Relaxed structures from a DFT study of these cases:
- (cyclopentadienyl)trimethoxohafnium adsorbed on wurtzite CoO(0001) with 5.7 bridging OH per nm² (a model of cobalt's native oxide)
- the reaction O-H* + HfCp(OMe)3 → O-Hf(C5H5)(OMe)2* + MeOH (HfCp(OMe)3 = (cyclopentadienyl)trimethoxohafnium) on wurtzite CoO(0001) with 5.7 bridging OH per nm² (a model of cobalt's native oxide)
- the reaction HfCp(OMe)3 → Hf(C5H5)(OMe)2* + OMe* (HfCp(OMe)3 = (cyclopentadienyl)trimethoxohafnium) on wurtzite CoO(0001) with 5.7 bridging OH per nm² (a model of cobalt's native oxide)
- the reaction O-H* + HfCp(OMe)3 → O-Hf(OMe)3* + CpH (HfCp(OMe)3 = (cyclopentadienyl)trimethoxohafnium) on wurtzite CoO(0001) with 5.7 bridging OH per nm² (a model of cobalt's native oxide)

They can include metastable forms and reference structures, such as a clean host or a free molecule. Learned potentials proposed many of the starting structures, and made any amorphous part.

A slab (Co48H16O56), relaxed in r2SCAN+rVV10 with the first 40 atoms held:
120
Lattice="12.7368 0 0 -6.3684 11.0304 0 0 0 30" pbc="T T F"
H 1.754 0.906 6
H 8.122 0.905 6.001
H 0.161 3.662 6
H 6.529 3.664 6.001
H -1.429 6.42 6.001
H 4.937 6.42 6
H -3.023 9.176 6.001
H 3.343 9.177 6.001
O 1.616 0.841 6.953
O 7.983 0.842 6.953
O 4.662 0.851 7.036
O 11.029 0.853 7.035
O 0.023 3.599 6.952
O 3.07 3.609 7.035
O 6.391 3.6 6.953
O 9.437 3.61 7.036
O -1.568 6.356 6.953
O 1.477 6.366 7.035
O 4.799 6.357 6.953
O 7.845 6.368 7.035
O -3.161 9.113 6.953
O -0.115 9.124 7.035
O 3.206 9.114 6.953
O 6.253 9.125 7.036
Co -0.131 1.685 7.573
Co 6.237 1.686 7.574
Co -1.722 4.443 7.574
Co 4.645 4.444 7.575
Co -3.314 7.199 7.574
Co 3.053 7.201 7.575
Co -4.906 9.958 7.574
Co 1.461 9.959 7.574
Co 3.227 1.888 7.74
Co 9.595 1.89 7.74
Co 1.635 4.645 7.739
Co 8.002 4.647 7.74
Co 0.044 7.403 7.741
Co 6.411 7.405 7.74
Co -1.549 10.16 7.74
Co 4.818 10.162 7.739
O 6.342 1.804 9.535
O -0.096 1.884 9.517
O 4.71 4.564 9.506
O -1.629 4.685 9.484
O -3.3 7.374 9.528
O 3.146 7.387 9.536
O 1.565 10.081 9.526
O -4.851 10.177 9.5
O 3.232 1.774 9.7
O 9.524 1.868 9.69
O 1.642 4.597 9.692
O 7.933 4.639 9.693
O 0.052 7.308 9.701
O 6.386 7.385 9.698
O -1.574 10.079 9.7
O 4.765 10.177 9.712
Co -0.06 3.734 10.124
Co 6.312 3.661 10.135
Co 4.741 6.42 10.092
Co -1.676 6.508 10.149
Co -3.283 9.228 10.141
Co 7.924 0.895 10.205
Co 1.504 0.979 10.164
Co 3.166 9.207 10.237
Co 3.197 3.622 10.35
Co 9.574 3.742 10.275
Co 0.012 9.15 10.326
Co 6.371 9.25 10.349
Co 4.825 0.883 10.416
Co 11.118 0.996 10.42
Co 1.649 6.423 10.405
Co 7.941 6.458 10.451
O -0.108 3.848 12.027
O 4.79 6.257 11.999
O -3.391 9.284 12.049
O 8.026 0.69 12.141
O 1.391 1.03 12.08
O 6.25 3.626 12.06
O -1.745 6.61 12.062
O 9.677 3.828 12.202
O 3.284 9.181 12.229
O 3.176 3.476 12.326
O 6.373 9.218 12.303
O 4.936 0.806 12.411
O 11.058 1.102 12.408
O 1.757 6.369 12.408
O -0.038 9.015 12.368
O 7.9 6.379 12.476
Co 1.574 9.897 12.497
Co 3.146 1.584 12.846
Co 4.731 4.505 12.78
Co -1.571 4.828 12.828
Co 6.232 7.346 12.839
Co 6.557 1.866 12.868
Co 9.378 1.999 12.922
Co -0.046 2.079 12.869
Co 1.552 4.444 12.906
Co 7.891 4.4 12.868
Co -0.016 7.133 12.884
Co 3.412 7.329 12.86
Co -3.263 7.507 12.871
Co -1.731 9.941 12.922
Co -4.85 10.267 12.883
Co 4.785 10.248 12.984
O 7.908 2.754 13.901
O 2.582 0.271 14.207
O -0.608 5.835 14.24
O 0.914 3.144 14.261
O 4.833 7.47 14.283
O -2.309 8.587 14.256
O 4.916 4.969 14.769
H 4.939 5.984 14.814
H -1.711 8.109 14.841
H 4.906 8.341 14.756
O 5.171 10.047 14.814
H 1.487 2.673 14.874
H -0.052 5.344 14.855
H -3.26 10.845 14.872
H 5.692 4.619 15.22
H 4.676 10.573 15.448

A slab (C8Co48H30HfO59), relaxed in r2SCAN+rVV10 with the first 40 atoms held:
146
Lattice="12.7368 0 0 -6.3684 11.0304 0 0 0 30" pbc="T T F"
H 1.754 0.906 6
H 8.122 0.905 6.001
H 0.161 3.662 6
H 6.529 3.664 6.001
H -1.429 6.42 6.001
H 4.937 6.42 6
H -3.023 9.176 6.001
H 3.343 9.178 6.001
O 1.616 0.842 6.953
O 7.983 0.842 6.953
O 4.662 0.851 7.036
O 11.029 0.853 7.035
O 0.023 3.598 6.952
O 3.07 3.609 7.035
O 6.391 3.6 6.953
O 9.437 3.61 7.036
O -1.568 6.356 6.953
O 1.477 6.366 7.036
O 4.799 6.357 6.953
O 7.845 6.368 7.035
O -3.161 9.113 6.953
O -0.115 9.124 7.035
O 3.206 9.114 6.953
O 6.253 9.126 7.036
Co -0.131 1.685 7.573
Co 6.238 1.686 7.574
Co -1.722 4.443 7.574
Co 4.645 4.444 7.574
Co -3.314 7.199 7.574
Co 3.053 7.201 7.574
Co -4.906 9.958 7.574
Co 1.46 9.959 7.574
Co 3.228 1.888 7.74
Co 9.595 1.89 7.74
Co 1.635 4.645 7.739
Co 8.002 4.647 7.74
Co 0.044 7.403 7.741
Co 6.411 7.405 7.739
Co -1.55 10.16 7.74
Co 4.818 10.162 7.739
O -0.082 1.901 9.501
O 4.76 4.539 9.531
O -1.673 4.68 9.508
O 3.147 7.324 9.509
O -3.276 7.373 9.522
O -4.879 10.139 9.506
O 1.568 10.122 9.53
O 6.369 1.798 9.561
O 3.228 1.767 9.679
O 9.515 1.883 9.717
O 1.633 4.533 9.68
O 7.921 4.645 9.716
O 0.045 7.328 9.687
O 6.333 7.398 9.7
O -1.571 10.054 9.681
O 4.749 10.163 9.69
Co 1.508 0.958 10.094
Co -0.088 3.744 10.132
Co -3.276 9.227 10.121
Co 6.333 3.632 10.234
Co 4.719 6.394 10.167
Co -1.652 6.517 10.184
Co 3.135 9.158 10.184
Co 7.938 0.874 10.298
Co 11.136 0.98 10.344
Co 3.22 3.608 10.337
Co 9.547 3.752 10.335
Co 1.628 6.388 10.347
Co 4.818 0.857 10.352
Co 7.922 6.501 10.388
Co 0.048 9.17 10.366
Co 6.326 9.248 10.368
O 1.433 1.018 12.004
O -0.191 3.809 12.047
O -3.39 9.311 12.033
O 4.763 6.241 12.076
O -1.694 6.665 12.097
O 3.224 8.996 12.068
O 6.41 3.548 12.207
O 4.839 0.758 12.339
O 8.05 0.795 12.287
O 11.16 1.026 12.327
O 3.245 3.441 12.311
O 9.567 3.817 12.323
O 1.682 6.199 12.281
O 0.088 9.17 12.303
O 7.861 6.577 12.398
O 6.29 9.298 12.361
Co 6.461 1.721 12.82
Co 9.522 1.941 12.83
Co 0.012 2.035 12.792
Co 1.559 4.364 12.822
Co 4.797 4.467 12.801
Co -1.595 4.884 12.833
Co -1.636 9.865 12.793
Co 4.59 10.153 12.841
Co -4.859 10.289 12.821
Co 3.129 1.567 12.853
Co 7.901 4.687 12.872
Co 6.144 7.419 12.863
Co -3.239 7.557 12.858
Co 0.082 7.23 13.009
Co 3.231 7.225 12.971
Co 1.767 9.939 13.114
O 1.649 8.09 14.117
O 2.458 0.278 14.244
O 1.009 3.054 14.211
O -0.643 5.831 14.296
O 4.766 7.514 14.333
O -2.29 8.639 14.255
O 3.331 10.381 14.347
H 9.706 0.205 14.793
H 1.635 2.564 14.756
O 7.576 4.406 14.773
O 5.011 4.936 14.788
H -0.033 5.317 14.838
H 4.872 5.921 14.839
H -1.705 8.144 14.841
H -3.355 10.725 14.774
O 6.585 1.527 14.906
H -1.354 3.31 14.937
H 5.992 4.806 14.916
H 4.667 8.284 14.905
H -0.217 10.531 14.928
O 9.643 2.173 14.962
H 11.611 1.555 15.108
H 4.765 0.599 15.153
C 5.816 0.436 15.395
C 10.983 2.402 15.396
C 1.658 7.979 15.517
Hf 7.888 2.819 15.719
H 1.832 6.939 15.831
H 0.696 8.295 15.951
H 2.446 8.606 15.952
H 5.925 0.334 16.476
H 11.025 2.517 16.481
H 6.885 5.037 17.614
H 5.523 2.736 17.802
C 7.312 4.06 17.779
H 9.5 4.478 17.818
C 6.597 2.842 17.869
C 8.693 3.761 17.876
C 7.535 1.794 18.051
C 8.825 2.36 18.055
H 7.31 0.744 18.158
H 9.749 1.813 18.166

A slab (Co48H16O56), relaxed in r2SCAN+rVV10 with the first 40 atoms held:
120
Lattice="12.7368 0 0 -6.3684 11.0304 0 0 0 30" pbc="T T F"
H 1.754 0.906 6
H 8.122 0.905 6.001
H 0.161 3.662 6
H 6.529 3.664 6.001
H -1.429 6.42 6.001
H 4.937 6.42 6
H -3.023 9.176 6.001
H 3.343 9.177 6.001
O 1.616 0.841 6.953
O 7.983 0.842 6.953
O 4.662 0.851 7.036
O 11.029 0.853 7.035
O 0.023 3.599 6.952
O 3.07 3.609 7.035
O 6.391 3.6 6.953
O 9.437 3.61 7.036
O -1.568 6.356 6.953
O 1.477 6.366 7.035
O 4.799 6.357 6.953
O 7.845 6.368 7.035
O -3.161 9.113 6.953
O -0.115 9.124 7.035
O 3.206 9.114 6.953
O 6.253 9.125 7.036
Co -0.131 1.685 7.573
Co 6.237 1.686 7.574
Co -1.722 4.443 7.574
Co 4.645 4.444 7.575
Co -3.314 7.199 7.574
Co 3.053 7.201 7.575
Co -4.906 9.958 7.574
Co 1.461 9.959 7.574
Co 3.227 1.888 7.74
Co 9.595 1.89 7.74
Co 1.635 4.645 7.739
Co 8.002 4.647 7.74
Co 0.044 7.403 7.741
Co 6.411 7.405 7.74
Co -1.549 10.16 7.74
Co 4.818 10.162 7.739
O 6.312 1.772 9.524
O -0.072 1.864 9.537
O -1.604 4.603 9.546
O 4.849 4.586 9.475
O 3.149 7.271 9.514
O -3.237 7.43 9.527
O 1.538 10.047 9.515
O -4.865 10.165 9.513
O 3.264 1.813 9.678
O 9.498 1.915 9.689
O 1.574 4.546 9.701
O 7.997 4.676 9.702
O 0.044 7.317 9.707
O 6.395 7.423 9.688
O -1.58 10.086 9.726
O 4.714 10.159 9.682
Co 7.915 0.862 10.139
Co 1.557 0.981 10.13
Co 6.405 3.621 10.128
Co 4.786 6.415 10.118
Co -1.658 6.467 10.145
Co 3.128 9.118 10.136
Co 3.263 3.696 10.217
Co -3.286 9.265 10.211
Co 11.085 0.984 10.332
Co -0.06 3.665 10.304
Co 6.321 9.271 10.336
Co 4.801 0.888 10.448
Co 9.57 3.752 10.402
Co 1.626 6.381 10.397
Co 7.974 6.522 10.394
Co 0.011 9.156 10.395
O 7.981 0.655 12.041
O 1.688 1.071 12.037
O 6.527 3.424 12.026
O 4.88 6.245 12.013
O 3.162 8.901 12.037
O 3.449 3.751 12.132
O -1.763 6.516 12.07
O -3.448 9.405 12.152
O 11.003 1.012 12.301
O -0.044 3.613 12.291
O 6.201 9.295 12.308
O 9.56 3.801 12.404
O 1.676 6.283 12.392
O 7.919 6.586 12.389
O 0.038 9.074 12.394
O 4.808 0.833 12.48
Co 0.005 1.757 12.848
Co 5.073 4.506 12.797
Co 3.363 7.165 12.847
Co -3.209 7.576 12.845
Co 4.51 10.133 12.839
Co -4.98 10.348 12.841
Co 6.536 1.686 12.87
Co 3.221 1.941 12.865
Co 9.342 1.884 12.854
Co 1.709 4.372 12.875
Co -1.533 4.747 12.882
Co 7.852 4.666 12.862
Co -0.04 7.166 12.864
Co 6.196 7.423 12.879
Co 1.719 9.942 12.855
Co -1.685 9.953 12.928
O 2.205 2.999 14.214
O 6.417 4.753 14.235
O -2.226 8.574 14.23
O 0.513 0.438 14.253
O 7.941 1.97 14.263
O -0.595 5.854 14.253
O 4.743 7.49 14.252
O 3.113 10.249 14.255
H 1.605 2.509 14.789
H 7.813 2.732 14.839
H 6.277 5.494 14.834
H -1.633 8.101 14.823
H 2.962 11.027 14.804
H 12.616 0.066 14.874
H 0.019 5.488 14.896
H 4.585 8.225 14.855

A slab (C7Co48H26HfO58), relaxed in r2SCAN+rVV10 with the first 40 atoms held:
140
Lattice="12.7368 0 0 -6.3684 11.0304 0 0 0 30" pbc="T T F"
H 1.754 0.906 6
H 8.122 0.905 6.001
H 0.161 3.662 6
H 6.529 3.664 6.001
H -1.429 6.42 6.001
H 4.937 6.42 6
H -3.023 9.176 6.001
H 3.343 9.177 6.001
O 1.616 0.841 6.953
O 7.983 0.842 6.953
O 4.662 0.851 7.036
O 11.029 0.853 7.035
O 0.023 3.599 6.952
O 3.07 3.609 7.035
O 6.391 3.6 6.953
O 9.437 3.61 7.036
O -1.568 6.356 6.953
O 1.477 6.366 7.035
O 4.799 6.357 6.953
O 7.845 6.368 7.035
O -3.161 9.113 6.953
O -0.115 9.124 7.035
O 3.206 9.114 6.953
O 6.253 9.125 7.036
Co -0.131 1.685 7.573
Co 6.237 1.686 7.574
Co -1.722 4.443 7.574
Co 4.645 4.444 7.575
Co -3.314 7.199 7.574
Co 3.053 7.201 7.575
Co -4.906 9.958 7.574
Co 1.461 9.959 7.574
Co 3.227 1.888 7.74
Co 9.595 1.89 7.74
Co 1.635 4.645 7.739
Co 8.002 4.647 7.74
Co 0.044 7.403 7.741
Co 6.411 7.405 7.74
Co -1.549 10.16 7.74
Co 4.818 10.162 7.739
O 6.367 1.772 9.512
O -0.047 1.863 9.522
O 4.77 4.536 9.51
O -1.661 4.655 9.511
O 3.152 7.281 9.515
O -3.273 7.439 9.522
O 1.552 10.041 9.514
O -4.87 10.186 9.521
O 3.278 1.812 9.7
O 9.559 1.917 9.699
O 1.64 4.55 9.697
O 7.958 4.678 9.701
O 0.049 7.307 9.703
O 6.354 7.423 9.693
O -1.563 10.054 9.711
O 4.73 10.185 9.691
Co 7.972 0.859 10.119
Co 6.371 3.621 10.125
Co -0.069 3.717 10.135
Co 4.762 6.381 10.125
Co -1.678 6.503 10.134
Co 3.152 9.126 10.137
Co 1.564 0.993 10.182
Co -3.288 9.274 10.194
Co 4.844 0.866 10.386
Co 11.144 1.001 10.392
Co 3.239 3.652 10.386
Co 9.548 3.765 10.383
Co 1.63 6.38 10.399
Co 7.942 6.526 10.389
Co 0.032 9.142 10.395
Co 6.324 9.277 10.351
O 8.093 0.641 12.019
O 6.464 3.412 12.029
O -0.178 3.74 12.045
O 4.851 6.181 12.027
O 3.216 8.899 12.038
O 1.66 1.157 12.097
O -1.785 6.586 12.051
O -3.42 9.433 12.132
O 6.235 9.302 12.334
O 4.966 0.75 12.38
O 11.106 1.027 12.378
O 3.297 3.633 12.376
O 9.502 3.813 12.378
O 1.676 6.279 12.392
O 7.89 6.589 12.387
O 0.094 9.05 12.394
Co 6.639 1.661 12.823
Co 9.416 1.893 12.846
Co 5.004 4.442 12.835
Co 7.798 4.664 12.843
Co -1.61 4.796 12.824
Co 3.358 7.154 12.846
Co -3.245 7.601 12.838
Co -4.94 10.396 12.811
Co 3.349 1.752 12.878
Co 0.017 1.986 12.926
Co 1.52 4.376 12.899
Co -0.043 7.15 12.872
Co 6.163 7.411 12.862
Co -1.631 9.908 12.903
Co 1.769 9.93 12.853
Co 4.548 10.146 12.851
O -0.66 5.841 14.229
O -2.232 8.578 14.227
O 8.002 1.952 14.254
O 0.912 3.12 14.324
O 6.4 4.711 14.251
O 4.734 7.463 14.261
O 3.148 10.236 14.27
O 0.707 0.361 14.395
O 3.339 1.263 14.839
H 7.868 2.725 14.815
H -0.075 5.359 14.825
H 6.273 5.465 14.838
H -1.651 8.071 14.805
H 4.569 8.212 14.845
H 2.989 11.023 14.804
H 6.43 10.886 14.898
H 2.496 5.146 15.043
H 5.217 0.455 15.155
H 4.135 4.479 15.218
H 5.134 2.232 15.29
C 4.603 1.295 15.497
Hf 1.626 2.004 15.74
C 3.205 4.694 15.766
O 2.675 3.557 16.358
H 3.432 5.462 16.515
H 4.474 1.212 16.579
H 11.456 1.059 16.658
H -5.796 10.137 16.889
C -0.318 1.141 17.145
C 0.648 0.114 17.273
C 0.19 2.295 17.793
H -0.305 3.251 17.872
C 1.748 0.631 17.991
H 2.646 0.089 18.248
C 1.461 1.972 18.319
H 2.123 2.657 18.824

A slab (C7Co48H26HfO58), relaxed in r2SCAN+rVV10 with the first 40 atoms held:
140
Lattice="12.7368 0 0 -6.3684 11.0304 0 0 0 30" pbc="T T F"
H 1.754 0.906 6
H 8.122 0.905 6.001
H 0.161 3.662 6
H 6.529 3.664 6.001
H -1.429 6.42 6.001
H 4.937 6.42 6
H -3.023 9.176 6.001
H 3.343 9.178 6.001
O 1.616 0.842 6.953
O 7.983 0.842 6.953
O 4.662 0.851 7.036
O 11.029 0.853 7.035
O 0.023 3.598 6.952
O 3.07 3.609 7.035
O 6.391 3.6 6.953
O 9.437 3.61 7.036
O -1.568 6.356 6.953
O 1.477 6.366 7.036
O 4.799 6.357 6.953
O 7.845 6.368 7.035
O -3.161 9.113 6.953
O -0.115 9.124 7.035
O 3.206 9.114 6.953
O 6.253 9.126 7.036
Co -0.131 1.685 7.573
Co 6.238 1.686 7.574
Co -1.722 4.443 7.574
Co 4.645 4.444 7.574
Co -3.314 7.199 7.574
Co 3.053 7.201 7.574
Co -4.906 9.958 7.574
Co 1.46 9.959 7.574
Co 3.228 1.888 7.74
Co 9.595 1.89 7.74
Co 1.635 4.645 7.739
Co 8.002 4.647 7.74
Co 0.044 7.403 7.741
Co 6.411 7.405 7.739
Co -1.55 10.16 7.74
Co 4.818 10.162 7.739
O 6.359 1.772 9.515
O -0.046 1.862 9.524
O 4.776 4.536 9.507
O -1.667 4.654 9.51
O 3.154 7.287 9.513
O -3.271 7.437 9.52
O 1.552 10.046 9.514
O -4.87 10.182 9.521
O 3.267 1.804 9.702
O 9.556 1.917 9.701
O 1.644 4.551 9.696
O 7.957 4.675 9.702
O 0.049 7.307 9.703
O 6.354 7.423 9.691
O -1.563 10.057 9.711
O 4.73 10.191 9.692
Co 7.966 0.863 10.125
Co 6.371 3.619 10.136
Co -0.07 3.721 10.12
Co 4.763 6.382 10.122
Co -1.677 6.502 10.135
Co 3.152 9.132 10.136
Co 1.56 0.984 10.192
Co -3.288 9.272 10.192
Co 4.838 0.867 10.395
Co 11.141 1.004 10.395
Co 3.245 3.647 10.373
Co 9.545 3.764 10.389
Co 1.634 6.384 10.391
Co 7.943 6.525 10.384
Co 0.031 9.144 10.391
Co 6.322 9.277 10.35
O 8.081 0.651 12.026
O 6.463 3.415 12.04
O -0.17 3.758 12.032
O 4.845 6.186 12.023
O 3.219 8.909 12.037
O 1.633 1.117 12.116
O -1.781 6.579 12.051
O -3.412 9.42 12.129
O 6.226 9.302 12.328
O 4.947 0.754 12.389
O 11.106 1.044 12.387
O 3.311 3.623 12.358
O 9.503 3.815 12.386
O 1.684 6.285 12.386
O 7.891 6.591 12.379
O 0.096 9.046 12.389
Co 6.617 1.665 12.832
Co 5 4.454 12.845
Co -1.606 4.793 12.83
Co 3.361 7.165 12.85
Co -3.243 7.592 12.838
Co 1.765 9.934 12.848
Co 3.319 1.751 12.908
Co 9.405 1.899 12.858
Co 0.025 1.996 12.883
Co 1.549 4.383 12.857
Co 7.798 4.672 12.853
Co -0.039 7.147 12.867
Co 6.163 7.412 12.859
Co -1.629 9.901 12.897
Co 4.547 10.157 12.852
Co -4.93 10.357 12.851
O 6.39 4.76 14.243
O -0.644 5.834 14.232
O -2.226 8.56 14.227
O 7.986 1.952 14.26
O 0.972 3.115 14.265
O 4.737 7.47 14.261
O 3.139 10.242 14.266
O 0.707 0.188 14.482
O 3.165 1.161 14.802
H 7.854 2.71 14.842
H -0.035 5.355 14.805
H 6.258 5.515 14.828
H -1.641 8.045 14.794
H 4.573 8.218 14.845
H 2.956 11.019 14.808
H 6.343 10.746 14.89
H 5.233 1.044 15.04
H 3.248 4.691 15.21
H 4.45 3.402 15.415
C 4.307 0.777 15.564
Hf 1.425 1.938 15.721
H -2.071 10.724 15.72
H 11.056 0.999 15.833
C 3.691 3.993 15.947
H -1.278 3.578 16.413
H 4.309 1.289 16.532
O 2.714 3.202 16.543
C 11.769 1.38 16.552
H 4.212 4.601 16.697
C -0.761 2.741 16.862
C -0.07 0.608 17.332
H 6.38 10.561 17.335
C 0.263 2.816 17.827
C 0.694 1.5 18.12
H 0.69 3.719 18.233
H 1.471 1.231 18.82

A slab (Co48H16O56), relaxed in r2SCAN+rVV10 with the first 40 atoms held:
120
Lattice="12.7368 0 0 -6.3684 11.0304 0 0 0 30" pbc="T T F"
H 1.754 0.906 6.001
H 8.122 0.905 6.001
H 0.161 3.662 6
H 6.529 3.664 6.001
H -1.429 6.42 6.001
H 4.937 6.42 6.001
H -3.023 9.176 6.001
H 3.343 9.178 6.001
O 1.616 0.842 6.953
O 7.983 0.842 6.953
O 4.662 0.851 7.036
O 11.029 0.853 7.035
O 0.023 3.598 6.952
O 3.07 3.609 7.035
O 6.391 3.6 6.953
O 9.437 3.61 7.036
O -1.568 6.356 6.953
O 1.477 6.366 7.036
O 4.799 6.357 6.953
O 7.845 6.368 7.035
O -3.161 9.113 6.953
O -0.115 9.124 7.035
O 3.206 9.114 6.953
O 6.253 9.126 7.036
Co -0.131 1.685 7.573
Co 6.238 1.686 7.574
Co -1.722 4.443 7.574
Co 4.645 4.444 7.574
Co -3.314 7.199 7.574
Co 3.053 7.201 7.574
Co -4.906 9.958 7.574
Co 1.46 9.959 7.574
Co 3.228 1.888 7.74
Co 9.595 1.89 7.74
Co 1.635 4.645 7.739
Co 8.002 4.647 7.74
Co 0.044 7.403 7.741
Co 6.411 7.405 7.74
Co -1.55 10.16 7.74
Co 4.818 10.162 7.739
O 6.33 1.792 9.51
O -0.087 1.873 9.522
O 4.746 4.537 9.518
O -1.623 4.608 9.548
O 3.181 7.322 9.507
O -3.254 7.419 9.52
O 1.57 10.043 9.518
O -4.856 10.177 9.508
O 3.247 1.801 9.699
O 9.47 1.936 9.674
O 1.609 4.536 9.728
O 7.963 4.673 9.702
O 0.022 7.317 9.693
O 6.36 7.409 9.692
O -1.559 10.064 9.706
O 4.76 10.157 9.676
Co 7.917 0.86 10.143
Co 6.364 3.635 10.128
Co 4.766 6.387 10.142
Co -1.678 6.47 10.148
Co 1.527 0.977 10.151
Co 3.176 9.159 10.188
Co -3.281 9.264 10.192
Co 11.057 0.983 10.295
Co -0.076 3.667 10.262
Co 1.641 6.426 10.31
Co 4.824 0.873 10.389
Co 3.231 3.628 10.372
Co 9.542 3.758 10.406
Co 7.953 6.523 10.385
Co 0.038 9.158 10.383
Co 6.352 9.269 10.372
O 7.956 0.665 12.042
O 6.456 3.452 12.032
O 4.822 6.183 12.045
O 1.507 1.147 12.054
O -1.759 6.537 12.073
O 3.286 8.996 12.086
O -3.417 9.396 12.104
O 10.904 1.05 12.217
O -0.05 3.661 12.279
O 1.708 6.382 12.304
O 6.314 9.288 12.321
O 4.896 0.787 12.379
O 3.306 3.554 12.414
O 9.529 3.835 12.405
O 7.908 6.58 12.381
O 0.099 9.07 12.376
Co 1.659 4.488 12.569
Co -0.128 1.793 12.823
Co -0.026 7.188 12.841
Co 3.383 7.25 12.849
Co 6.187 7.425 12.845
Co -3.226 7.594 12.829
Co 3.191 1.638 12.906
Co 6.53 1.709 12.863
Co 9.306 1.904 12.852
Co 4.997 4.455 12.863
Co 7.805 4.676 12.866
Co -1.565 4.773 12.875
Co -1.641 9.924 12.866
Co 1.771 9.97 12.87
Co -4.911 10.368 13.015
Co 4.647 10.196 13.051
O 12.536 0.279 14.099
O -0.547 5.855 14.218
O -2.215 8.594 14.224
O 2.66 0.355 14.285
O 7.906 2.032 14.259
O 6.378 4.75 14.263
O 4.767 7.5 14.255
O 3.075 10.297 14.31
H 7.767 2.806 14.816
H 6.242 5.512 14.838
H -1.616 8.101 14.795
H -3.076 10.902 14.829
H 9.275 0.023 14.882
H 0.042 5.5 14.889
H 4.652 8.222 14.883
H 0.067 0.329 15.019

A slab (C3Co48H24HfO59), relaxed in r2SCAN+rVV10 with the first 40 atoms held:
135
Lattice="12.7368 0 0 -6.3684 11.0304 0 0 0 30" pbc="T T F"
H 1.754 0.906 6.001
H 8.122 0.905 6.001
H 0.161 3.662 6
H 6.529 3.664 6.001
H -1.429 6.42 6.001
H 4.937 6.42 6.001
H -3.023 9.176 6.001
H 3.343 9.178 6.001
O 1.616 0.842 6.953
O 7.983 0.842 6.953
O 4.662 0.851 7.036
O 11.029 0.853 7.035
O 0.023 3.598 6.952
O 3.07 3.609 7.035
O 6.391 3.6 6.953
O 9.437 3.61 7.036
O -1.568 6.356 6.953
O 1.477 6.366 7.036
O 4.799 6.357 6.953
O 7.845 6.368 7.035
O -3.161 9.113 6.953
O -0.115 9.124 7.035
O 3.206 9.114 6.953
O 6.253 9.126 7.036
Co -0.131 1.685 7.573
Co 6.238 1.686 7.574
Co -1.722 4.443 7.574
Co 4.645 4.444 7.574
Co -3.314 7.199 7.574
Co 3.053 7.201 7.574
Co -4.906 9.958 7.574
Co 1.46 9.959 7.574
Co 3.228 1.888 7.74
Co 9.595 1.89 7.74
Co 1.635 4.645 7.739
Co 8.002 4.647 7.74
Co 0.044 7.403 7.741
Co 6.411 7.405 7.74
Co -1.55 10.16 7.74
Co 4.818 10.162 7.739
O 6.342 1.782 9.51
O -0.044 1.864 9.535
O -1.638 4.62 9.535
O 4.791 4.558 9.497
O 3.153 7.274 9.512
O -3.256 7.415 9.522
O 1.544 10.035 9.516
O -4.871 10.192 9.529
O 3.233 1.799 9.706
O 9.495 1.924 9.681
O 1.606 4.561 9.696
O 7.971 4.678 9.702
O 0.036 7.302 9.705
O 6.371 7.429 9.696
O -1.556 10.047 9.703
O 4.731 10.144 9.677
Co 7.933 0.85 10.138
Co 6.378 3.629 10.125
Co 4.773 6.398 10.129
Co 3.141 9.117 10.138
Co -0.062 3.698 10.227
Co -1.671 6.474 10.161
Co -3.285 9.26 10.164
Co 1.539 0.977 10.254
Co 11.094 0.981 10.28
Co 3.234 3.672 10.303
Co 4.822 0.862 10.361
Co 9.548 3.757 10.403
Co 1.628 6.392 10.399
Co 7.952 6.522 10.396
Co 0.03 9.132 10.405
Co 6.332 9.277 10.37
O 7.994 0.622 12.034
O 6.467 3.426 12.026
O 4.865 6.212 12.028
O 3.197 8.906 12.035
O -1.784 6.548 12.085
O -3.4 9.392 12.089
O 10.935 0.963 12.223
O 1.604 1.125 12.208
O -0.059 3.713 12.172
O 3.331 3.674 12.268
O 4.923 0.735 12.354
O 9.522 3.799 12.396
O 1.688 6.317 12.387
O 7.895 6.579 12.394
O 0.074 9.026 12.409
O 6.25 9.334 12.354
Co 6.567 1.675 12.833
Co 3.354 1.814 12.789
Co -0.177 1.87 12.769
Co 5.013 4.474 12.826
Co -3.24 7.587 12.844
Co 9.335 1.87 12.854
Co 1.631 4.414 12.905
Co 7.808 4.655 12.862
Co -1.579 4.757 12.871
Co -0.041 7.126 12.893
Co 3.37 7.181 12.856
Co 6.182 7.433 12.873
Co -1.641 9.894 12.867
Co 1.746 9.923 12.874
Co 4.531 10.139 12.87
Co -4.91 10.323 12.905
O 7.931 1.99 14.248
O -0.609 5.797 14.249
O 6.378 4.728 14.254
O 4.752 7.491 14.26
O -2.319 8.646 14.272
O 3.129 10.215 14.269
O -0.218 1.673 14.631
O 3.527 1.905 14.767
H 7.817 2.764 14.812
O 1.624 3.832 14.845
H 0.003 5.298 14.806
H 6.25 5.489 14.833
H 4.618 8.243 14.848
O -4.561 10.72 14.835
H -1.736 8.173 14.877
H 3.046 10.975 14.857
H -3.815 10.168 15.106
H 4.701 0.216 15.152
H 3.612 4.412 15.172
H 5.514 1.787 15.334
Hf 1.506 1.725 15.395
H 2.38 5.672 15.445
C 4.566 1.258 15.478
C 2.6 4.603 15.552
H 4.34 1.251 16.551
H 2.586 4.352 16.619
O 1.451 1.776 17.315
H -0.365 1.615 18.29
C 0.701 1.748 18.498
H 0.834 2.683 19.05
H 1.036 0.924 19.135
